Relaxed structures: Fm-3m KF(100) on F-43m AlP(110)

3 cells of KF(100) on 2 of AlP(110), with [011] along [1-10]; the film is strained by +3.5% and −2.4% in the plane and +0.0% along its normal. The learned potential PET-MAD placed the film on the substrate, for up to three pairs of terminations. DFT then relaxed up to 6 Å on each side of the interface, with the rest of the substrate held and the rest of the film rigid, and the same atoms of each slab alone.

The interface (20 Al, 21 F, 21 K and 20 P atoms), relaxed in r2SCAN+rVV10:
82
Lattice="3.8633 0 0 0 10.9272 0 0 0 50.4" pbc="T T F"
P 3.858 1.223 6.888
P 3.858 6.686 6.888
Al 1.927 2.326 7.496
Al 1.927 7.79 7.496
Al 3.863 0.003 8.911
Al 3.863 5.467 8.911
P 1.93 4.099 9.005
P 1.93 9.562 9.005
P 0 1.342 10.904
Al 1.933 2.717 10.943
P 0 6.806 10.904
Al 1.933 8.181 10.943
Al 0 0 12.85
P 1.932 4.098 12.85
Al 0 5.464 12.85
P 1.932 9.561 12.85
P 0 1.366 14.782
Al 1.932 2.732 14.782
P 0 6.83 14.782
Al 1.932 8.195 14.782
Al 0 0 16.714
P 1.932 4.098 16.714
Al 0 5.464 16.714
P 1.932 9.561 16.714
P 0 1.366 18.645
Al 1.932 2.732 18.645
P 0 6.83 18.645
Al 1.932 8.195 18.645
Al 0.001 10.895 20.535
P 1.933 4.106 20.575
Al 0.001 5.481 20.604
P 1.933 9.519 20.606
P 0.002 1.407 22.416
Al 1.934 2.775 22.541
P 0.002 6.793 22.598
Al 1.934 8.156 22.579
Al 0.003 10.608 23.923
Al 0.004 5.231 24.428
P 1.935 3.925 24.537
P 1.935 9.513 24.563
F 0.008 6.097 25.951
K 1.945 7.413 27.081
K 1.962 3.054 27.537
K 1.954 10.624 27.714
F 0.028 1.503 27.849
F 0.017 8.881 27.878
F 1.957 3.43 30.209
F 1.956 6.917 30.303
K 0.026 1.511 30.379
K 0.025 5.214 30.381
K 0.025 8.795 30.357
F 1.957 10.658 30.389
F 0.026 1.537 32.981
K 1.958 3.358 32.981
F 0.026 5.179 32.981
K 1.958 7 32.981
F 0.026 8.821 32.981
K 1.958 10.643 32.981
K 0.026 1.537 35.619
F 1.958 3.358 35.619
K 0.026 5.179 35.619
F 1.958 7 35.619
K 0.026 8.821 35.619
F 1.958 10.643 35.619
F 0.026 1.537 38.257
K 1.958 3.358 38.257
F 0.026 5.179 38.257
K 1.958 7 38.257
F 0.026 8.821 38.257
K 1.958 10.643 38.257
K 0.036 1.545 40.897
F 1.959 3.363 40.91
K 0.036 5.187 40.897
F 1.959 7.005 40.91
K 0.036 8.829 40.897
F 1.959 10.648 40.91
F 0.026 1.535 43.514
K 1.958 3.358 43.537
F 0.026 5.178 43.514
K 1.958 7 43.537
F 0.026 8.82 43.514
K 1.958 10.642 43.537

The strained slab of Fm-3m KF(100) alone (21 F and 21 K atoms), relaxed in r2SCAN+rVV10:
42
Lattice="3.8633 0 0 0 10.9272 0 0 0 30.24" pbc="T T F"
F 0.033 1.54 7.221
K 1.965 3.361 7.202
F 0.033 5.182 7.221
K 1.965 7.004 7.202
F 0.033 8.825 7.221
K 1.965 10.646 7.202
K 0.033 1.54 9.845
F 1.964 3.362 9.836
K 0.033 5.182 9.845
F 1.964 7.004 9.836
K 0.033 8.825 9.845
F 1.964 10.647 9.836
F 0.033 1.54 12.482
K 1.965 3.361 12.482
F 0.033 5.182 12.482
K 1.965 7.003 12.482
F 0.033 8.824 12.482
K 1.965 10.646 12.482
K 0.033 1.54 15.12
F 1.965 3.361 15.12
K 0.033 5.182 15.12
F 1.965 7.003 15.12
K 0.033 8.824 15.12
F 1.965 10.646 15.12
F 0.033 1.54 17.758
K 1.965 3.361 17.758
F 0.033 5.182 17.758
K 1.965 7.003 17.758
F 0.033 8.824 17.758
K 1.965 10.646 17.758
K 0.043 1.548 20.398
F 1.966 3.366 20.411
K 0.043 5.19 20.398
F 1.966 7.008 20.411
K 0.043 8.832 20.398
F 1.966 10.651 20.411
F 0.033 1.538 23.015
K 1.965 3.361 23.038
F 0.033 5.181 23.015
K 1.965 7.003 23.038
F 0.033 8.823 23.015
K 1.965 10.645 23.038
